Relaxed structures from a DFT study of AlCl3 adsorbed on α-cristobalite SiO2(101) with 4.9 Si-CH3 per nm²

They can include metastable forms and reference structures, such as a clean host or a free molecule. Learned potentials proposed many of the starting structures, and made any amorphous part.

A slab (AlC8Cl3H32O56Si32), relaxed in r2SCAN+rVV10 with the first 40 atoms held:
132
Lattice="12.8567 0 0 -2.0524 12.6918 0 0 0 30" pbc="T T F"
H 7.08 2.814 5
H 3.353 5.987 5
H -0.375 9.16 5
H 8.755 12.333 5
H 1.73 0.184 5.474
H 10.859 3.357 5.474
H 7.132 6.53 5.474
H 3.405 9.703 5.474
O 5.86 1.102 6.332
O 2.133 4.275 6.332
O 11.262 7.448 6.332
O 7.535 10.621 6.332
Si 6.589 2.542 6.355
Si 2.862 5.715 6.355
Si -0.866 8.888 6.355
Si 8.264 12.061 6.355
Si 2.254 0.294 6.843
O 9.267 0.518 6.773
Si 11.383 3.467 6.843
O 5.539 3.691 6.773
Si 7.656 6.64 6.843
O 1.812 6.864 6.773
Si 3.929 9.813 6.843
O 10.941 10.037 6.773
O 0 2.816 6.898
O 9.129 5.989 6.898
O 5.402 9.162 6.898
O 1.675 12.335 6.898
Si 5.232 0.017 7.345
O 2.383 1.84 7.29
Si 1.505 3.19 7.345
O 11.512 5.013 7.29
Si 10.634 6.363 7.345
O 7.785 8.186 7.29
Si 6.907 9.536 7.345
O 4.058 11.358 7.29
O 7.806 2.577 7.414
O 4.078 5.75 7.414
O 0.351 8.923 7.414
O 9.48 12.096 7.414
Si 5.373 4.895 7.832
Si 1.647 8.068 7.841
Si 10.776 11.234 7.832
Si 9.103 1.717 7.866
O 10.409 2.667 7.868
O 6.68 5.843 7.862
O 2.954 9.021 7.862
O -0.776 12.188 7.864
O 5.247 0.66 8.828
O 1.556 3.816 8.836
O 10.68 7.026 8.821
O 7.019 10.107 8.842
O 5.134 4.298 9.303
O 1.437 7.502 9.332
O 10.537 10.595 9.288
O 8.944 1.174 9.409
Si 1.003 3.621 10.341
O 9.374 5.381 10.33
Si 10.143 6.801 10.325
Si 4.761 0.507 10.356
O 0.191 2.225 10.387
Si 6.499 10.021 10.357
O 1.978 11.777 10.531
O 5.56 8.732 10.579
O 5.654 11.391 10.55
Si 5.789 4.585 10.747
O 0.011 4.834 10.716
O -0.137 10.189 10.713
Si -1.619 10.825 10.721
O 3.785 1.71 10.779
O 7.236 3.872 10.799
O 3.553 7.041 10.826
Si 2.086 7.709 10.796
O 9.125 7.976 10.761
Si 9.567 1.428 10.879
O 5.999 6.167 11.02
O -1.487 12.401 11.019
O 10.998 0.743 11.086
O 2.257 9.271 11.199
O 6.06 0.598 11.329
O 9.616 2.974 11.278
Si 12.584 1.043 11.395
O 2.196 3.64 11.434
Si 8.696 4.323 11.351
O 11.357 6.834 11.393
Si 5.03 7.424 11.383
O 7.702 10.035 11.432
Si 1.296 10.572 11.376
O 4.796 3.956 11.848
Si -0.177 5.997 11.84
O 10.325 10.112 11.838
Si 5.204 12.319 11.781
Si 3.567 2.89 11.886
O 1.11 6.991 11.858
Si 9.007 9.161 11.877
O 8.579 0.693 12.086
H 4.024 10.541 12.764
H 7.876 5.929 12.919
C 8.511 5.047 13.028
C 0.099 1.415 13.149
C 4.972 7.664 13.209
C 1.068 11.008 13.152
C 4.785 11.21 13.179
H 1.166 1.257 13.297
H 0.251 11.726 13.257
H -0.139 2.434 13.444
C -0.369 5.332 13.539
H 9.453 5.356 13.478
H 4.13 8.294 13.5
H 5.643 10.599 13.457
C 3.495 2.267 13.617
H 11.677 4.606 13.606
H 5.878 8.119 13.61
C 8.883 8.539 13.6
H 1.958 11.441 13.609
H 3.197 1.221 13.684
H 8.02 4.356 13.713
H 4.842 6.691 13.689
H 0.794 10.116 13.722
H 12.42 0.738 13.817
H 7.991 7.948 13.796
H 9.752 7.914 13.818
H 0.554 4.841 13.857
Al 8.908 1.008 13.963
H 4.49 2.351 14.056
H 4.39 11.687 14.07
H 2.806 2.854 14.225
H -0.576 6.139 14.246
H 8.892 9.382 14.291
Cl 10.206 2.599 14.411
Cl 7.73 11.896 14.636
Cl 6.977 1.538 14.662

A slab (AlC8Cl3H32O56Si32), relaxed in r2SCAN+rVV10 with the first 40 atoms held:
132
Lattice="12.8567 0 0 -2.0524 12.6918 0 0 0 30" pbc="T T F"
H 7.08 2.814 5
H 3.353 5.987 5
H -0.375 9.16 5
H 8.755 12.333 5
H 1.73 0.184 5.474
H 10.859 3.357 5.474
H 7.132 6.53 5.474
H 3.405 9.703 5.474
O 5.86 1.102 6.332
O 2.133 4.275 6.332
O 11.262 7.448 6.332
O 7.535 10.621 6.332
Si 6.589 2.542 6.355
Si 2.862 5.715 6.355
Si -0.866 8.888 6.355
Si 8.264 12.061 6.355
Si 2.254 0.294 6.843
O 9.267 0.518 6.773
Si 11.383 3.467 6.843
O 5.539 3.691 6.773
Si 7.656 6.64 6.843
O 1.812 6.864 6.773
Si 3.929 9.813 6.843
O 10.941 10.037 6.773
O 0 2.816 6.898
O 9.129 5.989 6.898
O 5.402 9.162 6.898
O 1.675 12.335 6.898
Si 5.232 0.017 7.345
O 2.383 1.84 7.29
Si 1.505 3.19 7.345
O 11.512 5.013 7.29
Si 10.634 6.363 7.345
O 7.785 8.186 7.29
Si 6.907 9.536 7.345
O 4.058 11.358 7.29
O 7.806 2.577 7.414
O 4.078 5.75 7.414
O 0.351 8.923 7.414
O 9.48 12.096 7.414
Si 5.373 4.895 7.832
Si 1.648 8.068 7.841
Si 10.776 11.234 7.833
Si 9.103 1.717 7.866
O 10.409 2.667 7.868
O 6.68 5.843 7.862
O 2.954 9.021 7.862
O -0.776 12.188 7.864
O 5.247 0.661 8.828
O 1.557 3.816 8.836
O 10.681 7.026 8.821
O 7.019 10.107 8.842
O 5.134 4.298 9.303
O 1.438 7.503 9.332
O 10.537 10.595 9.289
O 8.943 1.174 9.409
Si 1.004 3.621 10.341
O 9.373 5.381 10.327
Si 10.143 6.8 10.325
Si 4.763 0.508 10.356
O 0.192 2.225 10.388
Si 6.501 10.021 10.357
O 1.98 11.778 10.531
O 5.561 8.733 10.581
O 5.656 11.391 10.552
Si 5.789 4.585 10.747
O 0.012 4.835 10.715
O -0.135 10.19 10.712
Si -1.618 10.825 10.721
O 3.787 1.711 10.782
O 7.236 3.871 10.8
O 3.553 7.042 10.828
Si 2.086 7.71 10.796
O 9.125 7.975 10.761
Si 9.568 1.428 10.879
O 6 6.168 11.019
O -1.487 12.401 11.021
O 10.999 0.744 11.085
O 2.258 9.271 11.2
O 6.062 0.599 11.329
O 9.616 2.975 11.278
Si 12.584 1.043 11.395
O 2.197 3.64 11.434
Si 8.696 4.323 11.351
O 11.357 6.832 11.394
Si 5.031 7.424 11.384
O 7.704 10.036 11.431
Si 1.297 10.573 11.375
O 4.796 3.958 11.849
Si -0.177 5.996 11.84
O 10.327 10.11 11.838
Si 5.206 12.32 11.782
Si 3.568 2.892 11.888
O 1.109 6.992 11.858
Si 9.008 9.161 11.877
O 8.58 0.694 12.087
H 4.026 10.541 12.764
H 7.873 5.928 12.917
C 8.511 5.048 13.026
C 0.096 1.415 13.15
C 4.975 7.664 13.21
C 1.07 11.011 13.151
C 4.787 11.211 13.18
H 1.163 1.257 13.3
H 0.256 11.732 13.255
H -0.142 2.434 13.444
C -0.365 5.328 13.538
H 9.453 5.361 13.476
H 4.131 8.292 13.501
H 5.644 10.6 13.459
C 3.494 2.271 13.62
H 11.679 4.605 13.606
H 5.88 8.121 13.61
C 8.884 8.54 13.6
H 1.962 11.441 13.607
H 3.193 1.226 13.689
H 8.022 4.356 13.713
H 4.847 6.69 13.69
H 0.793 10.121 13.722
H 12.416 0.739 13.818
H 0.557 4.833 13.85
H 7.996 7.941 13.793
H 9.757 7.922 13.821
Al 8.909 1.009 13.964
H 4.488 2.354 14.059
H 4.39 11.688 14.071
H 2.805 2.861 14.226
H -0.566 6.133 14.249
H 8.883 9.384 14.29
Cl 10.204 2.603 14.41
Cl 7.734 11.899 14.639
Cl 6.978 1.539 14.664

A slab (AlC8Cl3H32O56Si32), relaxed in r2SCAN+rVV10 with the first 40 atoms held:
132
Lattice="12.8567 0 0 -2.0524 12.6918 0 0 0 30" pbc="T T F"
H 7.08 2.814 5
H 3.353 5.987 5
H -0.375 9.16 5
H 8.755 12.333 5
H 1.73 0.184 5.474
H 10.859 3.357 5.474
H 7.132 6.53 5.474
H 3.405 9.703 5.474
O 5.86 1.102 6.332
O 2.133 4.275 6.332
O 11.262 7.448 6.332
O 7.535 10.621 6.332
Si 6.589 2.542 6.355
Si 2.862 5.715 6.355
Si -0.866 8.888 6.355
Si 8.264 12.061 6.355
Si 2.254 0.294 6.843
O 9.267 0.518 6.773
Si 11.383 3.467 6.843
O 5.539 3.691 6.773
Si 7.656 6.64 6.843
O 1.812 6.864 6.773
Si 3.929 9.813 6.843
O 10.941 10.037 6.773
O 0 2.816 6.898
O 9.129 5.989 6.898
O 5.402 9.162 6.898
O 1.675 12.335 6.898
Si 5.232 0.017 7.345
O 2.383 1.84 7.29
Si 1.505 3.19 7.345
O 11.512 5.013 7.29
Si 10.634 6.363 7.345
O 7.785 8.186 7.29
Si 6.907 9.536 7.345
O 4.058 11.358 7.29
O 7.806 2.577 7.414
O 4.078 5.75 7.414
O 0.351 8.923 7.414
O 9.48 12.096 7.414
Si 9.103 1.719 7.843
Si 5.375 4.891 7.837
Si 1.647 8.068 7.838
Si 10.778 11.238 7.843
O 10.407 2.673 7.864
O 6.677 5.849 7.867
O 2.957 9.015 7.866
O -0.774 12.191 7.864
O 5.273 0.633 8.841
O 1.549 3.809 8.84
O 10.676 6.977 8.842
O 6.958 10.15 8.842
O 8.897 1.119 9.324
O 5.167 4.279 9.313
O 1.421 7.478 9.32
O 10.573 10.638 9.323
Si 4.755 0.367 10.347
Si 1.025 3.535 10.344
Si 10.158 6.711 10.348
Si 6.443 9.908 10.348
O 0.279 2.106 10.365
O 9.398 5.288 10.382
O 5.68 8.48 10.395
O 1.964 11.625 10.384
O 11.02 0.59 10.812
Si 9.559 1.273 10.79
O 3.722 1.529 10.778
O 7.294 3.755 10.809
Si 5.829 4.421 10.775
O -0.011 4.694 10.776
O 3.551 6.945 10.769
Si 2.077 7.625 10.783
O 9.126 7.878 10.774
O -0.157 10.111 10.812
Si -1.623 10.791 10.789
O 5.404 11.065 10.764
O 9.715 2.826 11.215
O 5.981 5.99 11.178
O 2.255 9.167 11.238
O -1.47 12.343 11.218
Si 12.508 0.978 11.348
Si 5.042 7.298 11.269
O 5.98 0.416 11.406
O 2.244 3.574 11.409
Si 8.779 4.148 11.355
O 11.379 6.746 11.409
O 7.653 9.923 11.418
Si 1.323 10.502 11.364
O 8.593 0.53 11.848
O 4.856 3.705 11.838
O 1.141 6.854 11.837
O 10.27 10.043 11.844
Si 3.556 2.727 11.866
Si -0.169 5.891 11.866
Si 8.97 9.074 11.865
Si 5.236 12.258 11.86
C 12.421 1.546 13.099
C 8.68 4.694 13.113
C 4.911 7.743 13.089
C 1.221 11.067 13.114
H 11.606 2.263 13.213
H 4.272 8.623 13.188
H 0.381 11.755 13.225
H 7.825 5.359 13.252
H 0.482 2.031 13.433
H 9.572 5.228 13.441
H 4.428 6.815 13.432
H 2.121 11.586 13.447
H 5.912 7.893 13.497
C 3.396 2.11 13.59
C -0.338 5.273 13.588
C 8.788 8.438 13.582
C 5.05 11.591 13.563
H 2.599 1.376 13.702
H 11.707 4.554 13.699
H 8.048 7.641 13.66
H 4.207 10.905 13.651
H 12.22 0.702 13.763
H 8.535 3.835 13.771
H 1.055 10.218 13.781
H 4.332 1.638 13.897
H 0.59 4.786 13.896
H 9.741 8.026 13.923
H 5.953 11.051 13.854
H 3.205 2.937 14.277
H -0.516 6.102 14.277
H 8.503 9.234 14.273
H 4.9 12.392 14.289
Al 4.478 7.534 15.42
Cl 2.42 7.936 15.421
Cl 5.066 5.54 15.72
Cl 5.748 9.01 16.187

A slab (AlC8Cl3H32O56Si32), relaxed in r2SCAN+rVV10 with the first 40 atoms held:
132
Lattice="12.8567 0 0 -2.0524 12.6918 0 0 0 30" pbc="T T F"
H 7.08 2.814 5
H 3.353 5.987 5
H -0.375 9.16 5
H 8.755 12.333 5
H 1.73 0.184 5.474
H 10.859 3.357 5.474
H 7.132 6.53 5.474
H 3.405 9.703 5.474
O 5.86 1.102 6.332
O 2.133 4.275 6.332
O 11.262 7.448 6.332
O 7.535 10.621 6.332
Si 6.589 2.542 6.355
Si 2.862 5.715 6.355
Si -0.866 8.888 6.355
Si 8.264 12.061 6.355
Si 2.254 0.294 6.843
O 9.267 0.518 6.773
Si 11.383 3.467 6.843
O 5.539 3.691 6.773
Si 7.656 6.64 6.843
O 1.812 6.864 6.773
Si 3.929 9.813 6.843
O 10.941 10.037 6.773
O 0 2.816 6.898
O 9.129 5.989 6.898
O 5.402 9.162 6.898
O 1.675 12.335 6.898
Si 5.232 0.017 7.345
O 2.383 1.84 7.29
Si 1.505 3.19 7.345
O 11.512 5.013 7.29
Si 10.634 6.363 7.345
O 7.785 8.186 7.29
Si 6.907 9.536 7.345
O 4.058 11.358 7.29
O 7.806 2.577 7.414
O 4.078 5.75 7.414
O 0.351 8.923 7.414
O 9.48 12.096 7.414
Si 9.103 1.719 7.842
Si 5.376 4.892 7.842
Si 1.65 8.065 7.838
Si 10.779 11.239 7.841
O 10.408 2.672 7.865
O 6.68 5.845 7.864
O 2.95 9.025 7.868
O -0.771 12.189 7.865
O 5.273 0.644 8.838
O 1.536 3.804 8.842
O 10.673 6.975 8.842
O 6.942 10.151 8.842
O 8.889 1.112 9.317
O 5.159 4.287 9.318
O 1.439 7.478 9.323
O 10.589 10.635 9.323
Si 4.746 0.366 10.333
Si 1.003 3.523 10.341
Si 10.135 6.692 10.339
O 5.657 8.424 10.332
Si 6.404 9.855 10.336
O 1.938 11.609 10.295
O 0.259 2.091 10.36
O 9.391 5.26 10.356
O 10.999 0.577 10.824
Si 9.534 1.255 10.791
O 3.689 1.488 10.789
O 7.275 3.746 10.81
Si 5.811 4.425 10.789
O -0.038 4.674 10.778
O 3.552 6.927 10.831
Si 2.082 7.575 10.798
O 9.096 7.851 10.761
Si -1.681 10.799 10.815
O 5.359 11.008 10.774
O -0.199 10.116 10.888
O 9.686 2.804 11.228
O 5.962 5.974 11.229
O 2.221 9.148 11.238
Si 1.319 10.463 11.215
O -1.499 12.341 11.24
Si 8.762 4.138 11.345
Si 5.049 7.314 11.349
O 5.944 0.355 11.409
Si 12.481 0.982 11.361
O 2.227 3.555 11.4
O 11.349 6.728 11.409
O 7.606 9.881 11.417
O 8.56 0.494 11.826
O 4.845 3.66 11.828
O 1.106 6.831 11.824
O 10.207 10.028 11.83
Si 3.533 2.707 11.865
Si -0.203 5.872 11.869
Si 8.923 9.036 11.864
Si 5.214 12.208 11.864
C 12.399 1.555 13.11
C 8.675 4.708 13.096
C 4.99 7.913 13.087
Cl 1.416 11.324 13.148
H 11.537 2.21 13.246
H 7.838 5.398 13.218
H 4.165 8.616 13.214
H 0.432 2.109 13.413
H 9.58 5.223 13.42
H 5.909 8.416 13.389
C 3.345 2.106 13.592
C -0.375 5.261 13.591
C 8.756 8.388 13.573
C 5.045 11.6 13.59
H 2.532 1.388 13.697
H 11.693 4.516 13.695
H 7.964 7.644 13.657
H 4.23 10.887 13.706
H 12.286 0.7 13.78
H 8.508 3.859 13.762
H 4.812 7.083 13.775
H 4.267 1.619 13.92
H 0.564 4.807 13.916
H 9.695 7.925 13.883
H 5.972 11.114 13.903
H 3.152 2.945 14.265
H -0.586 6.093 14.266
H 8.548 9.197 14.276
H 4.863 12.438 14.267
Cl 1.687 8.21 14.877
Cl -1.313 10.103 15.032
Al 0.793 10.098 15.214
H 2.727 11.392 16.248
H 1.252 12.369 16.272
C 1.646 11.358 16.405
H 1.478 11.081 17.449

A slab (C8H32O56Si32), relaxed in r2SCAN+rVV10 with the first 40 atoms held:
128
Lattice="12.8567 0 0 -2.0524 12.6918 0 0 0 26" pbc="T T F"
H 7.08 2.814 5
H 3.353 5.987 5
H -0.375 9.16 5
H 8.755 12.333 5
H 1.73 0.184 5.474
H 10.859 3.357 5.474
H 7.132 6.53 5.474
H 3.405 9.703 5.474
O 5.86 1.102 6.332
O 2.133 4.275 6.332
O 11.262 7.448 6.332
O 7.535 10.621 6.332
Si 6.589 2.542 6.355
Si 2.862 5.715 6.355
Si -0.866 8.888 6.355
Si 8.264 12.061 6.355
Si 2.254 0.294 6.843
O 9.267 0.518 6.773
Si 11.383 3.467 6.843
O 5.539 3.691 6.773
Si 7.656 6.64 6.843
O 1.812 6.864 6.773
Si 3.929 9.813 6.843
O 10.941 10.037 6.773
O 0 2.816 6.898
O 9.129 5.989 6.898
O 5.402 9.162 6.898
O 1.675 12.335 6.898
Si 5.232 0.017 7.345
O 2.383 1.84 7.29
Si 1.505 3.19 7.345
O 11.512 5.013 7.29
Si 10.634 6.363 7.345
O 7.785 8.186 7.29
Si 6.907 9.536 7.345
O 4.058 11.358 7.29
O 7.806 2.577 7.414
O 4.078 5.75 7.414
O 0.351 8.923 7.414
O 9.48 12.096 7.414
Si 9.103 1.72 7.841
Si 5.375 4.893 7.841
Si 1.648 8.066 7.841
Si 10.777 11.239 7.841
O 10.408 2.672 7.865
O 6.68 5.846 7.865
O 2.953 9.018 7.865
O -0.774 12.191 7.865
O 5.276 0.632 8.842
O 1.549 3.805 8.842
O 10.678 6.979 8.842
O 6.951 10.151 8.842
O 8.892 1.121 9.322
O 5.163 4.294 9.32
O 1.437 7.467 9.322
O 10.566 10.64 9.321
Si 4.742 0.365 10.341
Si 1.016 3.538 10.341
Si 10.145 6.711 10.34
Si 6.418 9.884 10.34
O 0.259 2.113 10.367
O 9.389 5.286 10.367
O 5.66 8.46 10.367
O 1.933 11.632 10.366
O 11.005 0.592 10.824
Si 9.542 1.275 10.791
O 3.712 1.533 10.764
O 7.278 3.764 10.819
Si 5.816 4.448 10.788
O -0.015 4.706 10.764
O 3.55 6.937 10.822
Si 2.088 7.621 10.79
O 9.114 7.878 10.764
O -0.177 10.109 10.821
Si -1.639 10.793 10.789
O 5.387 11.052 10.762
O 9.697 2.827 11.222
O 5.971 6 11.218
O 2.243 9.173 11.221
O -1.483 12.346 11.219
Si 12.494 0.981 11.348
Si 8.766 4.154 11.347
Si 5.039 7.327 11.347
Si 1.311 10.5 11.346
O 5.954 0.395 11.415
O 2.227 3.568 11.416
O 11.357 6.742 11.414
O 7.629 9.915 11.415
O 8.571 0.53 11.842
O 4.845 3.704 11.84
O 1.117 6.876 11.841
O 10.246 10.049 11.84
Si 3.549 2.727 11.854
Si -0.179 5.9 11.854
Si 8.95 9.073 11.854
Si 5.223 12.245 11.853
C 12.415 1.545 13.102
C 8.679 4.723 13.1
C 4.957 7.888 13.102
C 1.226 11.068 13.1
H 11.596 2.257 13.222
H 7.856 5.431 13.213
H 4.131 8.592 13.223
H 0.401 11.774 13.215
H 0.476 2.036 13.43
H 9.593 5.218 13.43
H 5.87 8.386 13.431
H 2.139 11.566 13.428
C 3.386 2.09 13.574
C -0.348 5.262 13.573
C 8.784 8.436 13.573
C 5.055 11.601 13.57
H 2.587 1.356 13.673
H 11.702 4.536 13.67
H 7.983 7.705 13.672
H 4.25 10.873 13.664
H 12.223 0.698 13.764
H 8.488 3.877 13.764
H 4.772 7.038 13.763
H 1.038 10.222 13.764
H 4.321 1.611 13.875
H 0.581 4.774 13.875
H 9.717 7.954 13.876
H 5.985 11.113 13.87
H 3.19 2.908 14.27
H -0.538 6.081 14.27
H 8.59 9.254 14.27
H 4.865 12.416 14.271
